Relaxed structures from a DFT study of F on O's site in amorphous In-Ga-Zn oxide (In:Ga:Zn = 10:1:1)

They can include metastable forms and reference structures, such as a clean host or a free molecule. Learned potentials proposed many of the starting structures, and made any amorphous part.

A periodic cell (FGa6In60O104Zn6, charge +1), relaxed in r2SCAN:
177
Lattice="13.3139 0 0 0 13.3139 0 0 0 13.3139" pbc="T T T"
O 2.389 4.883 0.059
Zn 10.83 5.67 0.118
O 1.853 7.755 0.063
In 13.033 7.835 0.098
O 8.707 10.718 0.136
In 6.281 3.352 0.266
In 6.303 6.718 0.302
O 1.897 2.407 0.494
In 6.818 9.64 0.607
O 12.733 5.655 0.669
In 10.298 9.599 0.722
O 6.199 11.623 0.881
O 10.073 0.243 0.985
O 4.949 8.481 0.967
In 3.003 9.598 0.963
In 8.184 12.644 0.956
O 4.659 2.296 1.082
In 13.057 11.444 1.088
O 4.884 5.441 1.209
In 0.502 1.183 1.356
In 3.024 6.478 1.353
O 9.642 3.159 1.544
Ga 8.525 4.697 1.668
O 10.027 5.812 1.894
O 1.383 10.611 1.913
In 2.996 3.473 1.973
O 11.416 10.809 2.194
O 6.945 0.474 2.343
O 7.021 3.606 2.258
O 7.439 6.255 2.275
O 12.754 8.038 2.269
O 12.861 13.137 2.484
O 2.813 8.178 2.607
In 5.24 12.235 2.575
O 9.531 9.089 2.655
O 3.826 10.69 2.746
O 2.199 5.236 2.81
O 6.796 9.252 2.82
In 11.926 5.854 2.878
In 10.801 12.784 2.939
In 5.688 2.064 3.013
O 12.085 3.61 3.073
Ga 10.399 2.871 3.159
O 8.851 11.943 3.231
O 4.226 0.549 3.277
O 1.585 2.034 3.251
In 5.928 5.205 3.3
In 4.848 8.676 3.328
In 8.728 7.32 3.405
O 4.398 3.677 3.557
In 11.45 9.151 3.557
Ga 2.13 10.908 3.581
In 1.124 7.899 3.766
O 10 1.287 3.974
F 9.368 4.083 4.133
O 4.756 6.72 4.089
Ga 2.748 0.913 4.245
O 10.656 7.094 4.193
In 7.966 10.274 4.213
In 7.817 0.169 4.318
O 13.241 6.349 4.36
O 6.335 11.835 4.374
In 0.176 3.13 4.536
O 1.911 12.551 4.452
In 3.246 5.368 4.704
O 1.09 9.832 4.702
O 6.736 1.932 4.871
O 11.43 12.43 4.962
O 6.985 5.198 5.125
O 4.439 9.63 5.177
O 8.396 8.421 5.253
In 0.072 12.686 5.386
Zn 7.878 3.529 5.475
O 1.641 4.243 5.466
O 2.185 7.138 5.493
O 11.543 9.418 5.595
O 12.998 1.436 5.789
O 3.33 1.567 5.825
In 10.529 0.734 6.043
O 12.391 4.257 5.971
In 10.572 7.617 6.21
In 5.334 11.263 6.161
O 8.643 13.241 6.218
O 4.252 4.25 6.329
In 0.522 5.895 6.335
In 5.301 1.914 6.504
In 3.284 8.629 6.548
O 9.666 2.792 6.65
O 7.296 10.553 6.629
Zn 2.686 3.183 6.71
In 13.167 9.611 6.844
In 5.824 5.44 6.894
Ga 10.893 4.185 6.951
O 9.979 5.735 6.965
O 5.786 13.155 7.118
O 6.757 3.338 7.252
O 12.551 7.383 7.285
In 7.53 8.575 7.268
O 0.3 11.705 7.252
O 4.444 7.154 7.411
In 12.856 2.057 7.82
O 1.673 9.249 7.755
O 4.19 10.518 7.801
In 7.794 12.336 7.879
O 11.345 0.511 7.97
O 7.24 6.543 7.971
O 9.531 8.315 7.966
O 1.423 2.969 8.13
O 1.686 5.992 8.152
In 8.364 2.729 8.379
O 2.798 13.103 8.384
O 4.428 1.891 8.521
O 11.93 3.784 8.508
In 2.216 11.149 8.489
In 9.214 6.239 8.818
Ga 3.37 6.646 8.879
O 12.078 9.673 8.941
Zn 12.837 12.533 8.861
Zn 10.118 9.866 8.986
In 4.805 13.098 9.075
O 8.443 0.832 9.216
O 4.853 5.386 9.243
O 9.276 11.58 9.207
O 6.779 8.839 9.27
In 2.297 1.521 9.422
In 12.436 7.606 9.361
O 9.416 4.16 9.503
O 6.516 11.836 9.505
O 0.18 1.014 9.554
In 1.313 4.572 9.608
Zn 10.274 0.05 9.652
In 5.012 3.364 9.793
In 5.159 10.032 9.751
In 6.144 6.968 9.946
O 3.815 8.317 9.87
O 7.05 3.137 10.112
O 10.804 6.673 10.194
O 0.987 11.321 10.22
O 2.904 3.467 10.414
In 11.29 3.727 10.475
O 3.967 11.624 10.483
O 2.414 6.241 10.607
O 11.773 12.351 10.585
O 8.077 6.335 10.671
In 7.331 1.17 11.004
O 9.764 9.595 10.96
In 12.534 10.379 10.951
In 8.152 10.974 11.048
O 5.266 0.744 11.089
O 10.847 1.665 11.102
O 13.24 4.201 11.085
O 0.129 8.278 11.091
In 2.279 8.287 11.32
O 2.148 0.869 11.377
In 8.316 4.309 11.396
In 12.799 0.741 11.536
In 9.369 7.7 11.638
In 3.719 5.104 11.815
O 5.281 6.497 11.801
O 6.26 10.224 11.765
In 2.259 12.097 11.803
O 4.938 3.379 11.982
O 7.652 12.775 12.119
In 5.416 12.132 12.192
O 10.297 4.257 12.255
O 2.589 10.104 12.351
In 3.676 1.566 12.626
O 8.037 2.378 12.575
O 12.312 9.988 13.023
O 0.455 12.861 13.034
In 0.47 4.027 13.096
O 10.867 7.683 13.141
O 7.881 8.003 13.146
In 10.204 2.071 13.175
O 3.736 12.812 13.245
O 12.51 2.203 13.275
O 7.629 4.985 13.275

A periodic cell (FGa6In60O104Zn6, charge +1), relaxed in HSE06:
177
Lattice="13.3139 0 0 0 13.3139 0 0 0 13.3139" pbc="T T T"
O 2.388 4.89 0.051
Zn 10.832 5.676 0.137
O 1.822 7.75 0.065
In 13.011 7.845 0.118
O 8.688 10.705 0.185
In 6.281 3.359 0.258
In 6.283 6.717 0.285
O 1.903 2.416 0.499
In 6.773 9.652 0.569
O 12.735 5.667 0.665
In 10.278 9.602 0.752
O 4.899 8.487 0.926
O 6.185 11.647 0.871
O 10.045 0.255 0.993
In 2.972 9.599 0.955
In 8.176 12.636 0.952
O 4.666 2.3 1.074
In 13.04 11.449 1.067
O 4.881 5.463 1.196
In 0.508 1.186 1.324
In 3.017 6.481 1.351
O 9.654 3.171 1.554
Ga 8.522 4.701 1.668
O 10.039 5.804 1.92
O 1.369 10.638 1.893
In 2.995 3.466 1.977
O 7.013 3.604 2.244
O 11.412 10.797 2.198
O 7.454 6.25 2.293
O 12.727 8.033 2.287
O 6.95 0.451 2.365
O 12.831 13.148 2.408
O 2.783 8.18 2.592
In 5.252 12.205 2.595
O 9.515 9.067 2.688
O 6.72 9.315 2.745
O 3.803 10.694 2.745
O 2.216 5.229 2.799
In 11.925 5.866 2.906
In 10.804 12.793 2.939
In 5.691 2.048 3.002
O 12.072 3.644 3.13
Ga 10.397 2.882 3.175
O 8.868 11.946 3.245
O 4.234 0.529 3.264
O 1.584 2.033 3.253
In 5.923 5.203 3.285
In 4.819 8.684 3.312
O 4.411 3.669 3.531
In 8.731 7.285 3.451
In 11.437 9.148 3.568
Ga 2.104 10.926 3.563
In 1.125 7.907 3.78
O 10.026 1.293 3.982
O 4.738 6.722 4.026
In 7.962 10.247 4.109
Ga 2.759 0.914 4.233
F 9.34 4.065 4.15
O 10.64 7.093 4.238
In 7.811 0.142 4.329
O 13.227 6.383 4.387
O 6.352 11.803 4.384
O 1.886 12.568 4.435
In 0.181 3.134 4.554
In 3.253 5.373 4.689
O 1.09 9.833 4.679
O 6.719 1.9 4.866
O 11.462 12.47 4.954
O 6.95 5.195 5.122
O 8.277 8.447 5.202
O 4.453 9.612 5.181
O 1.65 4.25 5.448
In 0.086 12.718 5.425
Zn 7.829 3.517 5.466
O 2.197 7.136 5.487
O 11.578 9.393 5.598
O 13.049 1.454 5.814
O 3.361 1.575 5.806
O 12.425 4.26 6.017
In 10.519 0.73 6.051
In 5.364 11.222 6.176
O 8.641 13.246 6.223
O 4.241 4.298 6.313
In 0.554 5.894 6.343
In 10.66 7.585 6.251
In 5.316 1.863 6.519
In 3.3 8.616 6.542
O 9.691 2.782 6.683
Zn 2.701 3.19 6.693
O 7.285 10.549 6.71
In 13.186 9.626 6.844
In 5.818 5.439 6.9
Ga 10.918 4.165 6.982
O 10.036 5.732 7.007
O 5.785 13.128 7.128
O 6.76 3.309 7.244
O 12.593 7.391 7.32
In 7.538 8.566 7.255
O 0.316 11.707 7.251
O 4.446 7.161 7.428
O 1.693 9.277 7.713
In 12.88 2.05 7.838
O 4.197 10.519 7.805
O 9.539 8.316 7.924
In 7.792 12.327 7.876
O 11.377 0.503 7.954
O 7.259 6.531 7.953
O 1.447 2.955 8.135
O 1.707 5.967 8.156
In 8.369 2.741 8.387
O 2.818 13.103 8.401
O 4.457 1.883 8.534
O 11.929 3.739 8.539
In 2.241 11.152 8.475
In 9.217 6.241 8.824
Ga 3.374 6.647 8.891
Zn 12.872 12.536 8.879
O 12.074 9.687 8.962
Zn 10.108 9.861 8.991
In 4.818 13.088 9.088
O 8.45 0.849 9.222
O 4.868 5.377 9.226
O 9.278 11.591 9.188
O 6.735 8.801 9.251
In 2.316 1.521 9.425
In 12.411 7.634 9.381
O 9.426 4.163 9.515
O 6.526 11.826 9.509
Zn 10.282 0.027 9.617
O 0.192 1.024 9.582
In 1.329 4.562 9.61
In 5.147 10.013 9.746
In 5.024 3.363 9.797
In 6.158 6.937 9.935
O 3.77 8.33 9.878
O 7.058 3.145 10.119
O 10.773 6.735 10.194
O 1.006 11.338 10.194
O 2.923 3.475 10.401
In 11.295 3.7 10.496
O 3.982 11.612 10.484
O 2.423 6.232 10.612
O 11.784 12.342 10.585
O 8.08 6.328 10.67
O 9.655 9.59 10.931
In 7.352 1.174 11.007
In 12.588 10.392 10.954
In 8.112 10.997 11.006
O 5.303 0.732 11.086
O 10.848 1.665 11.135
O 13.244 4.216 11.079
O 0.127 8.289 11.087
In 2.264 8.275 11.334
O 2.208 0.868 11.365
In 8.325 4.312 11.4
In 12.77 0.731 11.538
In 9.331 7.717 11.65
In 3.717 5.091 11.815
O 5.286 6.464 11.778
O 6.247 10.242 11.759
In 2.276 12.103 11.786
O 4.938 3.371 11.981
O 7.672 12.773 12.113
In 5.421 12.144 12.185
O 10.297 4.267 12.255
O 2.523 10.106 12.355
In 3.693 1.559 12.634
O 8.038 2.386 12.574
O 12.298 9.995 13.012
O 0.449 12.864 13.005
In 0.474 4.045 13.085
O 10.836 7.706 13.149
O 7.83 8.005 13.134
In 10.196 2.075 13.193
O 3.739 12.811 13.219
O 12.522 2.221 13.27
O 7.626 4.987 13.276
